Relaxed surfaces of Hf2Ag (I4/mmm)

Miller indices refer to the conventional cell with roughly a = 3.2 Å, c = 11.9 Å. A slab's termination, or an adsorbate's site, needn't be the most stable one. Unless it was free, the lattice is the bulk crystal's, which may come from another functional.

A (103) slab (4 Ag and 8 Hf atoms), relaxed in r2SCAN:
12
Lattice="3.2056 0 0 -1.6028 7.6669 0 0 0 22.5203" pbc="T T F"
Hf 0 1.117 7.547
Ag 1.603 3.668 7.59
Hf 0 6.234 7.574
Ag 1.603 1.635 9.968
Hf 0 4.199 10.001
Hf 1.603 6.795 10.07
Hf 0 2.133 12.45
Hf 1.603 4.73 12.519
Ag 0 7.293 12.552
Hf 1.603 2.694 14.946
Ag 0 5.26 14.93
Hf 0 0.144 14.973

A (103) slab with H added as an adsorbate (8 Ag, 1 H and 16 Hf atoms), relaxed in r2SCAN with the first 12 atoms held:
25
Lattice="6.4111 0 0 -1.6028 7.6669 0 0 0 22.5203" pbc="T T F"
Hf 0 1.117 6.297
Hf 3.206 1.117 6.297
Ag 1.603 3.668 6.34
Ag 4.808 3.668 6.34
Hf 0 6.234 6.324
Hf 3.206 6.234 6.324
Ag 1.603 1.635 8.718
Ag 4.808 1.635 8.718
Hf 0 4.199 8.751
Hf 3.206 4.199 8.751
Hf 1.603 6.795 8.82
Hf 4.808 6.795 8.82
Hf 0.003 2.128 11.202
Hf 3.203 2.132 11.185
Hf 1.607 4.726 11.278
Hf 4.802 4.717 11.275
Ag -0.021 7.269 11.284
Ag 3.226 7.275 11.288
Hf 3.207 0.157 13.643
Hf -0.005 0.183 13.746
Hf 1.599 2.703 13.705
Hf 4.809 2.702 13.706
Ag -0.012 5.288 13.68
Ag 3.212 5.263 13.675
H -0.002 1.918 14.84

A (103) slab with H added as an adsorbate (8 Ag, 1 H and 16 Hf atoms), relaxed in r2SCAN with the first 12 atoms held:
25
Lattice="6.4111 0 0 -1.6028 7.6669 0 0 0 22.5203" pbc="T T F"
Hf 0 1.117 6.297
Hf 3.206 1.117 6.297
Ag 1.603 3.668 6.34
Ag 4.808 3.668 6.34
Hf 0 6.234 6.324
Hf 3.206 6.234 6.324
Ag 1.603 1.635 8.718
Ag 4.808 1.635 8.718
Hf 0 4.199 8.751
Hf 3.206 4.199 8.751
Hf 1.603 6.795 8.82
Hf 4.808 6.795 8.82
Hf -0.005 2.129 11.208
Hf 3.208 2.133 11.207
Hf 1.596 4.72 11.283
Hf 4.812 4.731 11.277
Ag 0.004 7.282 11.282
Ag 3.2 7.27 11.266
Hf -0.011 0.12 13.687
Hf 3.212 0.128 13.689
Hf 1.597 2.66 13.7
Hf 4.808 2.69 13.715
Ag 3.199 5.219 13.695
Ag -0.002 5.263 13.676
H 4.808 0.897 14.786
